Relaxed structures from a DFT study of an adlayer of SiCl on Pt(111)

They can include metastable forms and reference structures, such as a clean host or a free molecule. Learned potentials proposed many of the starting structures, and made any amorphous part.

A slab (Cl8Pt76Si8), relaxed in rev-vdW-DF2 with the first 38 atoms held:
92
Lattice="12.1874 0 0 -6.0937 10.5546 0 0 0 25" pbc="T T F"
Pt 0 0 6
Pt 4.811 0.555 6
Pt 9.622 1.111 6
Pt 2.245 1.667 6
Pt 7.056 2.222 6
Pt -0.321 2.777 6
Pt 4.49 3.333 6
Pt 9.301 3.889 6
Pt 1.924 4.444 6
Pt 6.735 5 6
Pt -0.641 5.555 6
Pt 4.169 6.111 6
Pt -3.207 6.666 6
Pt 1.604 7.222 6
Pt 6.414 7.777 6
Pt -0.962 8.333 6
Pt 3.849 8.888 6
Pt -3.528 9.444 6
Pt 1.283 9.999 6
Pt 3.207 0.37 8.283
Pt 8.018 0.926 8.283
Pt 0.641 1.481 8.283
Pt 5.452 2.037 8.283
Pt 10.263 2.592 8.283
Pt 2.886 3.148 8.283
Pt 7.697 3.703 8.283
Pt 0.321 4.259 8.283
Pt 5.132 4.814 8.283
Pt -2.245 5.37 8.283
Pt 2.566 5.925 8.283
Pt 7.377 6.481 8.283
Pt 0 7.036 8.283
Pt 4.811 7.592 8.283
Pt -2.566 8.147 8.283
Pt 2.245 8.703 8.283
Pt -5.132 9.258 8.283
Pt -0.321 9.814 8.283
Pt 4.49 10.369 8.283
Pt 3.844 1.854 10.543
Pt 8.619 2.405 10.547
Pt 1.266 2.998 10.549
Pt -1.244 4.053 10.52
Pt 0.985 5.712 10.532
Pt -1.945 9.574 10.545
Pt 1.577 0.185 10.602
Pt 6.379 0.769 10.599
Pt 11.235 1.285 10.636
Pt 6.095 3.524 10.598
Pt 8.331 5.174 10.614
Pt 5.771 6.298 10.576
Pt -1.614 6.843 10.6
Pt 3.223 7.429 10.559
Pt -4.127 7.973 10.559
Pt 0.618 8.546 10.586
Pt 5.431 9.075 10.594
Pt 2.844 10.148 10.612
Pt 3.562 4.636 10.657
Pt 2.223 1.898 12.739
Pt 1.599 7.111 12.722
Pt 4.467 0.329 12.835
Pt 9.482 1.103 12.773
Pt 9.605 3.751 12.793
Pt -0.573 5.5 12.829
Pt 6.637 7.729 12.782
Pt -0.891 8.272 13.034
Pt 4.679 2.994 13.056
Pt 6.385 5.053 13.06
Pt -3.206 6.433 13.054
Pt 4.223 6.661 13.057
Pt 5.596 10.275 13.121
Pt 0.986 10.449 13.101
Pt 2.304 4.55 13.151
Pt -3.928 9.757 13.205
Pt -0.332 2.47 13.324
Pt 7.321 2.594 13.327
Pt 3.182 9.083 13.546
Si 8.213 4.638 14.419
Si 4.28 4.805 14.415
Si -2.744 8.228 14.435
Si 1.044 0.865 14.465
Si 5.736 1.352 14.473
Si 0.451 4.302 14.489
Si 5.176 8.358 14.486
Si 1.009 8.53 14.465
Cl 1.299 0.95 16.493
Cl 5.524 1.202 16.499
Cl 0.286 4.583 16.509
Cl 8.326 4.621 16.461
Cl 4.326 4.781 16.458
Cl -2.711 8.214 16.483
Cl 5.546 8.215 16.491
Cl 0.944 8.277 16.493

A slab (Cl8Pt76Si8), relaxed in rev-vdW-DF2 with the first 38 atoms held:
92
Lattice="12.1874 0 0 -6.0937 10.5546 0 0 0 25" pbc="T T F"
Pt 0 0 6
Pt 4.811 0.555 6
Pt 9.622 1.111 6
Pt 2.245 1.667 6
Pt 7.056 2.222 6
Pt -0.321 2.777 6
Pt 4.49 3.333 6
Pt 9.301 3.889 6
Pt 1.924 4.444 6
Pt 6.735 5 6
Pt -0.641 5.555 6
Pt 4.169 6.111 6
Pt -3.207 6.666 6
Pt 1.604 7.222 6
Pt 6.414 7.777 6
Pt -0.962 8.333 6
Pt 3.849 8.888 6
Pt -3.528 9.444 6
Pt 1.283 9.999 6
Pt 3.207 0.37 8.283
Pt 8.018 0.926 8.283
Pt 0.641 1.481 8.283
Pt 5.452 2.037 8.283
Pt 10.263 2.592 8.283
Pt 2.886 3.148 8.283
Pt 7.697 3.703 8.283
Pt 0.321 4.259 8.283
Pt 5.132 4.814 8.283
Pt -2.245 5.37 8.283
Pt 2.566 5.925 8.283
Pt 7.377 6.481 8.283
Pt 0 7.036 8.283
Pt 4.811 7.592 8.283
Pt -2.566 8.147 8.283
Pt 2.245 8.703 8.283
Pt -5.132 9.258 8.283
Pt -0.321 9.814 8.283
Pt 4.49 10.369 8.283
Pt 11.18 1.214 10.535
Pt 6.132 3.547 10.511
Pt 8.361 5.168 10.53
Pt 3.188 7.383 10.525
Pt 5.444 9.032 10.522
Pt 1.597 0.141 10.593
Pt 6.377 0.743 10.577
Pt 3.828 1.849 10.585
Pt 8.702 2.409 10.577
Pt 1.309 2.906 10.605
Pt -1.259 4.066 10.601
Pt 3.519 4.654 10.58
Pt 1.006 5.712 10.634
Pt -1.531 6.85 10.55
Pt -4.166 8 10.585
Pt 0.616 8.515 10.611
Pt -1.915 9.631 10.626
Pt 2.837 10.154 10.627
Pt 5.758 6.326 10.659
Pt 4.661 3.521 12.728
Pt -3.141 6.587 12.675
Pt 7.05 2.315 12.838
Pt -0.401 2.504 12.769
Pt 4.431 8.055 12.813
Pt 6.823 5.075 12.9
Pt 1.785 7.476 12.921
Pt 5.741 10.382 12.91
Pt 9.47 0.999 13.027
Pt -0.272 5.151 13.016
Pt 0.981 10.061 12.973
Pt 4.689 0.893 13.078
Pt 1.965 1.13 13.149
Pt 9.434 3.94 13.142
Pt 1.998 3.799 13.182
Pt -2.935 9.285 13.212
Pt -0.813 7.749 13.304
Pt 6.932 7.93 13.364
Pt 3.707 5.747 13.632
Si 3.004 9.421 14
Si 3.471 2.426 14.427
Si 1.497 5.743 14.478
Si -1.932 5.859 14.466
Si 5.739 6.336 14.537
Si -0.833 9.708 14.496
Si -4.809 9.91 14.535
Si 8.517 2.422 14.585
Cl 3.155 9.286 16.057
Cl 3.688 2.57 16.452
Cl -2.254 5.941 16.478
Cl 1.325 5.853 16.516
Cl -0.749 9.78 16.54
Cl 8.282 2.376 16.605
Cl 5.975 6.169 16.572
Cl -4.942 10.067 16.569

A slab (Cl8Pt76Si8), relaxed in rev-vdW-DF2 with the first 38 atoms held:
92
Lattice="12.1874 0 0 -6.0937 10.5546 0 0 0 25" pbc="T T F"
Pt 0 0 6
Pt 4.811 0.555 6
Pt 9.622 1.111 6
Pt 2.245 1.667 6
Pt 7.056 2.222 6
Pt -0.321 2.777 6
Pt 4.49 3.333 6
Pt 9.301 3.889 6
Pt 1.924 4.444 6
Pt 6.735 5 6
Pt -0.641 5.555 6
Pt 4.169 6.111 6
Pt -3.207 6.666 6
Pt 1.604 7.222 6
Pt 6.414 7.777 6
Pt -0.962 8.333 6
Pt 3.849 8.888 6
Pt -3.528 9.444 6
Pt 1.283 9.999 6
Pt 3.207 0.37 8.283
Pt 8.018 0.926 8.283
Pt 0.641 1.481 8.283
Pt 5.452 2.037 8.283
Pt 10.263 2.592 8.283
Pt 2.886 3.148 8.283
Pt 7.697 3.703 8.283
Pt 0.321 4.259 8.283
Pt 5.132 4.814 8.283
Pt -2.245 5.37 8.283
Pt 2.566 5.925 8.283
Pt 7.377 6.481 8.283
Pt 0 7.036 8.283
Pt 4.811 7.592 8.283
Pt -2.566 8.147 8.283
Pt 2.245 8.703 8.283
Pt -5.132 9.258 8.283
Pt -0.321 9.814 8.283
Pt 4.49 10.369 8.283
Pt 11.198 1.302 10.522
Pt 6.116 3.535 10.505
Pt 8.353 5.14 10.531
Pt -1.572 6.829 10.548
Pt 3.158 7.352 10.533
Pt 5.457 9.061 10.51
Pt 6.365 0.731 10.585
Pt 3.824 1.859 10.577
Pt 8.706 2.395 10.609
Pt 1.298 2.93 10.6
Pt -1.254 4.088 10.613
Pt 3.506 4.633 10.578
Pt 0.981 5.722 10.636
Pt 5.758 6.324 10.638
Pt -4.183 8.019 10.555
Pt 0.603 8.514 10.611
Pt -1.922 9.627 10.626
Pt 2.839 10.166 10.609
Pt 1.617 0.19 10.651
Pt -3.31 6.63 12.678
Pt 3.973 8.632 12.722
Pt 7.074 2.291 12.779
Pt 4.703 3.507 12.802
Pt 5.78 10.524 12.782
Pt -0.383 2.665 12.851
Pt 6.805 5.032 12.896
Pt 0.733 10.081 13.038
Pt 9.321 0.829 13.109
Pt 4.538 0.913 13.096
Pt 2.102 3.872 13.104
Pt 9.315 3.965 13.122
Pt -0.163 5.315 13.124
Pt 3.816 5.997 13.133
Pt 1.613 7.517 13.07
Pt -1.01 7.853 13.104
Pt 6.548 7.914 13.135
Pt -3.196 9.346 13.109
Pt 1.886 1.241 13.4
Si 2.546 9.463 14.328
Si -1.987 5.889 14.387
Si 10.245 2.363 14.51
Si 3.485 2.504 14.518
Si 1.76 5.706 14.476
Si 5.659 6.258 14.461
Si -1.151 9.667 14.483
Si -5.013 9.78 14.493
Cl -2.256 6.058 16.409
Cl 2.746 9.327 16.361
Cl 10.507 2.339 16.535
Cl 3.779 2.693 16.529
Cl 1.721 5.729 16.52
Cl 5.707 6.132 16.5
Cl -1.126 9.662 16.527
Cl -5.212 9.785 16.53

A slab (Cl9Pt76Si9), relaxed in rev-vdW-DF2 with the first 38 atoms held:
94
Lattice="12.1874 0 0 -6.0937 10.5546 0 0 0 25" pbc="T T F"
Pt 0 0 6
Pt 4.811 0.555 6
Pt 9.622 1.111 6
Pt 2.245 1.667 6
Pt 7.056 2.222 6
Pt -0.321 2.777 6
Pt 4.49 3.333 6
Pt 9.301 3.889 6
Pt 1.924 4.444 6
Pt 6.735 5 6
Pt -0.641 5.555 6
Pt 4.169 6.111 6
Pt -3.207 6.666 6
Pt 1.604 7.222 6
Pt 6.414 7.777 6
Pt -0.962 8.333 6
Pt 3.849 8.888 6
Pt -3.528 9.444 6
Pt 1.283 9.999 6
Pt 3.207 0.37 8.283
Pt 8.018 0.926 8.283
Pt 0.641 1.481 8.283
Pt 5.452 2.037 8.283
Pt 10.263 2.592 8.283
Pt 2.886 3.148 8.283
Pt 7.697 3.703 8.283
Pt 0.321 4.259 8.283
Pt 5.132 4.814 8.283
Pt -2.245 5.37 8.283
Pt 2.566 5.925 8.283
Pt 7.377 6.481 8.283
Pt 0 7.036 8.283
Pt 4.811 7.592 8.283
Pt -2.566 8.147 8.283
Pt 2.245 8.703 8.283
Pt -5.132 9.258 8.283
Pt -0.321 9.814 8.283
Pt 4.49 10.369 8.283
Pt 6.436 0.692 10.539
Pt 1.234 2.974 10.543
Pt 5.805 6.339 10.539
Pt 1.591 0.172 10.629
Pt 11.252 1.303 10.576
Pt 3.8 1.892 10.588
Pt 8.685 2.403 10.629
Pt 6.088 3.456 10.594
Pt -1.293 4.105 10.586
Pt 3.587 4.656 10.59
Pt 8.386 5.163 10.555
Pt 0.96 5.796 10.555
Pt -1.603 6.854 10.601
Pt 3.201 7.434 10.631
Pt -4.135 7.959 10.592
Pt 0.627 8.494 10.59
Pt 5.444 9.055 10.575
Pt -1.967 9.601 10.557
Pt 2.877 10.206 10.577
Pt 4.826 0.548 12.683
Pt 1.908 4.447 12.688
Pt 6.742 5.027 12.688
Pt 9.989 1.241 12.998
Pt 7.183 1.678 12.979
Pt 1.707 1.843 12.989
Pt 4.588 6.507 12.98
Pt 3.563 9.156 13.009
Pt 6.02 10.183 12.993
Pt -0.582 3.341 13.116
Pt -0.341 5.993 13.079
Pt -2.983 6.201 13.089
Pt 7.031 7.735 13.128
Pt -1.483 8.386 13.094
Pt 0.937 9.501 13.119
Pt 4.491 3.342 13.249
Pt 8.876 3.635 13.368
Pt 2.045 6.99 13.361
Pt -3.539 9.954 13.369
Si 8.45 0.242 14.406
Si -0.177 1.46 14.402
Si 3.53 1.458 14.377
Si 6.605 3.445 14.376
Si 3.349 5.123 14.375
Si 5.199 8.321 14.408
Si -1.705 4.781 14.57
Si 0.255 7.806 14.57
Si -3.346 7.992 14.576
Cl 8.476 0.33 16.449
Cl 3.679 1.301 16.418
Cl -0.117 1.394 16.446
Cl 6.667 3.647 16.416
Cl 3.14 5.075 16.415
Cl 5.113 8.303 16.451
Cl -1.577 4.79 16.606
Cl -3.401 7.88 16.612
Cl 0.189 7.907 16.606

A slab (Cl9Pt76Si9), relaxed in rev-vdW-DF2 with the first 38 atoms held:
94
Lattice="12.1874 0 0 -6.0937 10.5546 0 0 0 25" pbc="T T F"
Pt 0 0 6
Pt 4.811 0.555 6
Pt 9.622 1.111 6
Pt 2.245 1.667 6
Pt 7.056 2.222 6
Pt -0.321 2.777 6
Pt 4.49 3.333 6
Pt 9.301 3.889 6
Pt 1.924 4.444 6
Pt 6.735 5 6
Pt -0.641 5.555 6
Pt 4.169 6.111 6
Pt -3.207 6.666 6
Pt 1.604 7.222 6
Pt 6.414 7.777 6
Pt -0.962 8.333 6
Pt 3.849 8.888 6
Pt -3.528 9.444 6
Pt 1.283 9.999 6
Pt 3.207 0.37 8.283
Pt 8.018 0.926 8.283
Pt 0.641 1.481 8.283
Pt 5.452 2.037 8.283
Pt 10.263 2.592 8.283
Pt 2.886 3.148 8.283
Pt 7.697 3.703 8.283
Pt 0.321 4.259 8.283
Pt 5.132 4.814 8.283
Pt -2.245 5.37 8.283
Pt 2.566 5.925 8.283
Pt 7.377 6.481 8.283
Pt 0 7.036 8.283
Pt 4.811 7.592 8.283
Pt -2.566 8.147 8.283
Pt 2.245 8.703 8.283
Pt -5.132 9.258 8.283
Pt -0.321 9.814 8.283
Pt 4.49 10.369 8.283
Pt 11.291 1.298 10.549
Pt 5.765 6.315 10.509
Pt 1.605 0.187 10.639
Pt 6.458 0.751 10.586
Pt 3.842 1.886 10.566
Pt 8.645 2.444 10.606
Pt 1.269 2.939 10.603
Pt 6.062 3.461 10.569
Pt 3.489 4.664 10.606
Pt 8.361 5.173 10.595
Pt 0.934 5.728 10.561
Pt -1.643 6.893 10.559
Pt 3.185 7.416 10.57
Pt -4.117 7.987 10.553
Pt 0.651 8.517 10.633
Pt 5.445 9.047 10.56
Pt -1.92 9.622 10.594
Pt 2.864 10.152 10.552
Pt -1.303 4.049 10.662
Pt 9.724 1.042 12.637
Pt 4.855 0.553 12.74
Pt 6.575 4.962 12.663
Pt -0.739 5.758 12.763
Pt 6.756 7.632 12.838
Pt 2.464 1.723 13.018
Pt 1.436 4.243 13.021
Pt 4.35 6.508 13.012
Pt 1.683 6.924 13.022
Pt 5.826 10.093 13.035
Pt 4.199 3.78 13.087
Pt -0.691 8.461 13.081
Pt -3.571 9.553 13.075
Pt -3.268 6.237 13.25
Pt 3.318 8.963 13.152
Pt 7.361 0.097 13.268
Pt -0.143 2.161 13.392
Pt 9.617 3.618 13.361
Pt 6.596 2.615 13.858
Si 2.944 5.311 14.394
Si 5.152 8.268 14.406
Si 1.214 0.489 14.522
Si 4.407 1.952 14.527
Si -0.539 4.181 14.461
Si -2.495 8.036 14.456
Si 1.215 8.685 14.456
Si 8.62 1.701 14.562
Si 7.844 4.601 14.587
Cl 2.997 5.288 16.435
Cl 5.229 8.161 16.445
Cl 9.199 1.356 16.495
Cl -0.519 4.505 16.482
Cl -2.492 8.114 16.506
Cl 1.232 8.581 16.5
Cl 1.152 0.466 16.562
Cl 4.298 1.701 16.555
Cl 7.65 4.975 16.591

A slab (Cl9Pt76Si9), relaxed in rev-vdW-DF2 with the first 38 atoms held:
94
Lattice="12.1874 0 0 -6.0937 10.5546 0 0 0 25" pbc="T T F"
Pt 0 0 6
Pt 4.811 0.555 6
Pt 9.622 1.111 6
Pt 2.245 1.667 6
Pt 7.056 2.222 6
Pt -0.321 2.777 6
Pt 4.49 3.333 6
Pt 9.301 3.889 6
Pt 1.924 4.444 6
Pt 6.735 5 6
Pt -0.641 5.555 6
Pt 4.169 6.111 6
Pt -3.207 6.666 6
Pt 1.604 7.222 6
Pt 6.414 7.777 6
Pt -0.962 8.333 6
Pt 3.849 8.888 6
Pt -3.528 9.444 6
Pt 1.283 9.999 6
Pt 3.207 0.37 8.283
Pt 8.018 0.926 8.283
Pt 0.641 1.481 8.283
Pt 5.452 2.037 8.283
Pt 10.263 2.592 8.283
Pt 2.886 3.148 8.283
Pt 7.697 3.703 8.283
Pt 0.321 4.259 8.283
Pt 5.132 4.814 8.283
Pt -2.245 5.37 8.283
Pt 2.566 5.925 8.283
Pt 7.377 6.481 8.283
Pt 0 7.036 8.283
Pt 4.811 7.592 8.283
Pt -2.566 8.147 8.283
Pt 2.245 8.703 8.283
Pt -5.132 9.258 8.283
Pt -0.321 9.814 8.283
Pt 4.49 10.369 8.283
Pt 11.292 1.3 10.549
Pt 5.764 6.314 10.509
Pt 1.604 0.186 10.64
Pt 6.457 0.75 10.584
Pt 3.841 1.885 10.568
Pt 8.646 2.443 10.607
Pt 1.269 2.939 10.604
Pt 6.062 3.459 10.569
Pt 3.489 4.664 10.604
Pt 8.36 5.172 10.595
Pt 0.933 5.726 10.562
Pt -1.643 6.891 10.559
Pt 3.185 7.415 10.57
Pt -4.117 7.986 10.551
Pt 0.652 8.516 10.632
Pt 5.445 9.047 10.561
Pt -1.92 9.62 10.594
Pt 2.865 10.153 10.553
Pt -1.303 4.049 10.663
Pt 9.731 1.041 12.638
Pt 4.853 0.549 12.741
Pt 6.57 4.959 12.662
Pt -0.741 5.757 12.765
Pt 6.755 7.63 12.835
Pt 2.458 1.718 13.016
Pt 1.427 4.238 13.025
Pt 4.349 6.503 13.012
Pt 1.683 6.921 13.021
Pt 5.83 10.093 13.036
Pt 4.193 3.777 13.086
Pt -0.689 8.457 13.081
Pt 3.321 8.96 13.147
Pt -3.567 9.546 13.075
Pt -3.272 6.23 13.249
Pt 7.363 0.092 13.255
Pt -0.143 2.154 13.429
Pt 9.62 3.614 13.367
Pt 6.595 2.609 13.849
Si 2.939 5.308 14.393
Si 5.153 8.265 14.404
Si 1.225 0.473 14.529
Si 4.405 1.95 14.525
Si -0.543 4.188 14.472
Si -2.492 8.026 14.455
Si 1.219 8.685 14.452
Si 8.616 1.693 14.559
Si 7.84 4.594 14.586
Cl 2.991 5.286 16.434
Cl 5.227 8.156 16.443
Cl 9.187 1.348 16.495
Cl -0.527 4.528 16.49
Cl -2.488 8.1 16.506
Cl 1.232 8.585 16.495
Cl 1.172 0.44 16.569
Cl 4.304 1.703 16.554
Cl 7.643 4.963 16.591

A slab (Cl10Pt76Si10), relaxed in rev-vdW-DF2 with the first 38 atoms held:
96
Lattice="12.1874 0 0 -6.0937 10.5546 0 0 0 25" pbc="T T F"
Pt 0 0 6
Pt 4.811 0.555 6
Pt 9.622 1.111 6
Pt 2.245 1.667 6
Pt 7.056 2.222 6
Pt -0.321 2.777 6
Pt 4.49 3.333 6
Pt 9.301 3.889 6
Pt 1.924 4.444 6
Pt 6.735 5 6
Pt -0.641 5.555 6
Pt 4.169 6.111 6
Pt -3.207 6.666 6
Pt 1.604 7.222 6
Pt 6.414 7.777 6
Pt -0.962 8.333 6
Pt 3.849 8.888 6
Pt -3.528 9.444 6
Pt 1.283 9.999 6
Pt 3.207 0.37 8.283
Pt 8.018 0.926 8.283
Pt 0.641 1.481 8.283
Pt 5.452 2.037 8.283
Pt 10.263 2.592 8.283
Pt 2.886 3.148 8.283
Pt 7.697 3.703 8.283
Pt 0.321 4.259 8.283
Pt 5.132 4.814 8.283
Pt -2.245 5.37 8.283
Pt 2.566 5.925 8.283
Pt 7.377 6.481 8.283
Pt 0 7.036 8.283
Pt 4.811 7.592 8.283
Pt -2.566 8.147 8.283
Pt 2.245 8.703 8.283
Pt -5.132 9.258 8.283
Pt -0.321 9.814 8.283
Pt 4.49 10.369 8.283
Pt 6.118 3.532 10.536
Pt 3.146 7.389 10.537
Pt 1.593 0.207 10.619
Pt 6.436 0.716 10.553
Pt 11.192 1.281 10.563
Pt 3.882 1.859 10.581
Pt 1.281 2.943 10.573
Pt -1.232 4.088 10.584
Pt 3.49 4.625 10.562
Pt 8.367 5.203 10.605
Pt 0.97 5.741 10.588
Pt 5.756 6.253 10.577
Pt -1.603 6.835 10.599
Pt -4.202 7.987 10.573
Pt 0.615 8.535 10.612
Pt 5.478 9.061 10.583
Pt -1.935 9.614 10.62
Pt 2.87 10.228 10.58
Pt 8.692 2.448 10.654
Pt 3.846 8.84 12.669
Pt 0.389 1.673 12.789
Pt 6.872 2.147 12.864
Pt 4.628 3.716 12.895
Pt 5.213 0.06 12.972
Pt -2.473 4.368 13
Pt 3.496 6.111 13.016
Pt -3.582 6.875 12.987
Pt 5.957 7.299 13.029
Pt -3.549 9.55 12.975
Pt 9.874 1.637 13.146
Pt 7.072 4.738 13.126
Pt -0.127 5.617 13.093
Pt -1.222 8.027 13.08
Pt 3.038 1.561 13.179
Pt 1.888 3.942 13.18
Pt 1.413 7.754 13.211
Pt 1.813 10.347 13.356
Pt 5.982 9.845 13.832
Si -0.479 3.391 13.983
Si 5.01 1.937 14.363
Si 8.365 3.044 14.37
Si 5.28 5.491 14.38
Si 1.763 5.848 14.548
Si -1.923 6.231 14.464
Si -4.692 8.188 14.574
Si 0.157 9.225 14.575
Si 3.814 10.342 14.598
Si 1.601 0.621 14.666
Cl -0.467 3.182 16.044
Cl 5.093 1.994 16.396
Cl 8.289 3.104 16.411
Cl 5.217 5.494 16.421
Cl -1.878 6.183 16.498
Cl 1.769 5.91 16.589
Cl -4.597 7.983 16.606
Cl 0.014 9.211 16.613
Cl 3.628 10.185 16.639
Cl 1.86 0.83 16.688

A slab (Cl10Pt76Si10), relaxed in rev-vdW-DF2 with the first 38 atoms held:
96
Lattice="12.1874 0 0 -6.0937 10.5546 0 0 0 25" pbc="T T F"
Pt 0 0 6
Pt 4.811 0.555 6
Pt 9.622 1.111 6
Pt 2.245 1.667 6
Pt 7.056 2.222 6
Pt -0.321 2.777 6
Pt 4.49 3.333 6
Pt 9.301 3.889 6
Pt 1.924 4.444 6
Pt 6.735 5 6
Pt -0.641 5.555 6
Pt 4.169 6.111 6
Pt -3.207 6.666 6
Pt 1.604 7.222 6
Pt 6.414 7.777 6
Pt -0.962 8.333 6
Pt 3.849 8.888 6
Pt -3.528 9.444 6
Pt 1.283 9.999 6
Pt 3.207 0.37 8.283
Pt 8.018 0.926 8.283
Pt 0.641 1.481 8.283
Pt 5.452 2.037 8.283
Pt 10.263 2.592 8.283
Pt 2.886 3.148 8.283
Pt 7.697 3.703 8.283
Pt 0.321 4.259 8.283
Pt 5.132 4.814 8.283
Pt -2.245 5.37 8.283
Pt 2.566 5.925 8.283
Pt 7.377 6.481 8.283
Pt 0 7.036 8.283
Pt 4.811 7.592 8.283
Pt -2.566 8.147 8.283
Pt 2.245 8.703 8.283
Pt -5.132 9.258 8.283
Pt -0.321 9.814 8.283
Pt 4.49 10.369 8.283
Pt 3.829 1.945 10.506
Pt -1.563 6.883 10.518
Pt -4.128 8.007 10.517
Pt 5.496 9.057 10.539
Pt 2.884 10.127 10.531
Pt 1.608 0.262 10.56
Pt 6.493 0.75 10.561
Pt 11.173 1.374 10.564
Pt 1.244 3.027 10.629
Pt 6.149 3.522 10.63
Pt 3.508 4.624 10.572
Pt 8.348 5.152 10.588
Pt 0.944 5.789 10.569
Pt 5.783 6.29 10.602
Pt 3.195 7.386 10.623
Pt -1.918 9.669 10.567
Pt 8.672 2.414 10.674
Pt -1.288 4.093 10.748
Pt 0.646 8.537 10.723
Pt 4.802 0.781 12.618
Pt 12.067 0.104 12.721
Pt -3.091 6.702 12.689
Pt 9.437 0.639 12.92
Pt 4.114 5.842 12.919
Pt 4.303 8.571 12.937
Pt 1.658 4.776 13.029
Pt -0.391 6.419 12.989
Pt 6.91 8.133 13.019
Pt 2.619 2.36 13.079
Pt 6.776 5.422 13.083
Pt -0.108 2.713 13.239
Pt 5.121 3.296 13.201
Pt -1.459 8.764 13.202
Pt -3.643 10.239 13.177
Pt 7.774 2.715 13.295
Pt 1.97 7.536 13.329
Pt 0.898 10.078 13.386
Pt -2.185 4.404 13.466
Si 6.142 1.494 14.431
Si 10.022 2.237 14.406
Si 5.452 7.008 14.389
Si -3.395 8.282 14.433
Si 1.156 1.12 14.452
Si 3.399 4.16 14.467
Si 2.897 9.499 14.484
Si -0.121 4.71 14.551
Si 8.065 4.546 14.731
Si 0.179 8.116 14.651
Cl 5.4 7.062 16.426
Cl 1.189 0.991 16.494
Cl 5.824 1.383 16.458
Cl 10.05 2.082 16.454
Cl 3.403 4.197 16.512
Cl -3.437 8.111 16.466
Cl 3.123 9.509 16.512
Cl 0.006 4.763 16.583
Cl 0.018 8.136 16.686
Cl 7.827 4.641 16.756

A slab (Cl10Pt76Si10), relaxed in rev-vdW-DF2 with the first 38 atoms held:
96
Lattice="12.1874 0 0 -6.0937 10.5546 0 0 0 25" pbc="T T F"
Pt 0 0 6
Pt 4.811 0.555 6
Pt 9.622 1.111 6
Pt 2.245 1.667 6
Pt 7.056 2.222 6
Pt -0.321 2.777 6
Pt 4.49 3.333 6
Pt 9.301 3.889 6
Pt 1.924 4.444 6
Pt 6.735 5 6
Pt -0.641 5.555 6
Pt 4.169 6.111 6
Pt -3.207 6.666 6
Pt 1.604 7.222 6
Pt 6.414 7.777 6
Pt -0.962 8.333 6
Pt 3.849 8.888 6
Pt -3.528 9.444 6
Pt 1.283 9.999 6
Pt 3.207 0.37 8.283
Pt 8.018 0.926 8.283
Pt 0.641 1.481 8.283
Pt 5.452 2.037 8.283
Pt 10.263 2.592 8.283
Pt 2.886 3.148 8.283
Pt 7.697 3.703 8.283
Pt 0.321 4.259 8.283
Pt 5.132 4.814 8.283
Pt -2.245 5.37 8.283
Pt 2.566 5.925 8.283
Pt 7.377 6.481 8.283
Pt 0 7.036 8.283
Pt 4.811 7.592 8.283
Pt -2.566 8.147 8.283
Pt 2.245 8.703 8.283
Pt -5.132 9.258 8.283
Pt -0.321 9.814 8.283
Pt 4.49 10.369 8.283
Pt 1.645 0.171 10.529
Pt 8.61 2.332 10.5
Pt 8.279 5.211 10.461
Pt -1.524 6.87 10.473
Pt 5.468 9.017 10.549
Pt 6.424 0.75 10.565
Pt 11.226 1.289 10.648
Pt 3.835 1.85 10.634
Pt 6.053 3.552 10.604
Pt -1.278 4.037 10.558
Pt 3.515 4.624 10.64
Pt 0.967 5.752 10.598
Pt 5.789 6.307 10.629
Pt 3.259 7.404 10.63
Pt 0.706 8.505 10.593
Pt -1.885 9.626 10.638
Pt 2.879 10.178 10.637
Pt 1.266 2.936 10.666
Pt -4.154 7.982 10.654
Pt 8.977 3.812 12.591
Pt -2.939 6.452 12.614
Pt 6.236 10.296 12.712
Pt 5.035 0.589 12.873
Pt 1.729 4.512 12.898
Pt -0.44 7.54 12.944
Pt 4.493 5.81 13.04
Pt 3.877 9.183 13.039
Pt 9.141 1.261 13.105
Pt 6.596 2.705 13.145
Pt 1.203 9.698 13.11
Pt 2.415 0.979 13.159
Pt 3.97 3.158 13.16
Pt -0.86 4.882 13.223
Pt 2.174 7.104 13.168
Pt -2.808 8.973 13.22
Pt -0.05 2.338 13.388
Pt 7.046 5.381 13.504
Pt 6.211 7.869 13.857
Si 10.861 0.442 14.373
Si 10.219 3.2 14.425
Si -0.811 9.337 14.373
Si 7.268 1.001 14.489
Si 2.008 2.822 14.501
Si 0.618 6.062 14.519
Si -4.534 9.746 14.536
Si 5.438 4.169 14.616
Si -3.89 7.094 14.606
Si 3.987 7.466 14.622
Cl 10.768 0.201 16.404
Cl 9.88 3.48 16.419
Cl -0.896 9.232 16.413
Cl 7.363 1.106 16.53
Cl 2.03 2.942 16.541
Cl 0.538 6.064 16.561
Cl -3.351 6.761 16.55
Cl -4.344 10.078 16.551
Cl 5.371 4.127 16.657
Cl 3.789 7.396 16.655
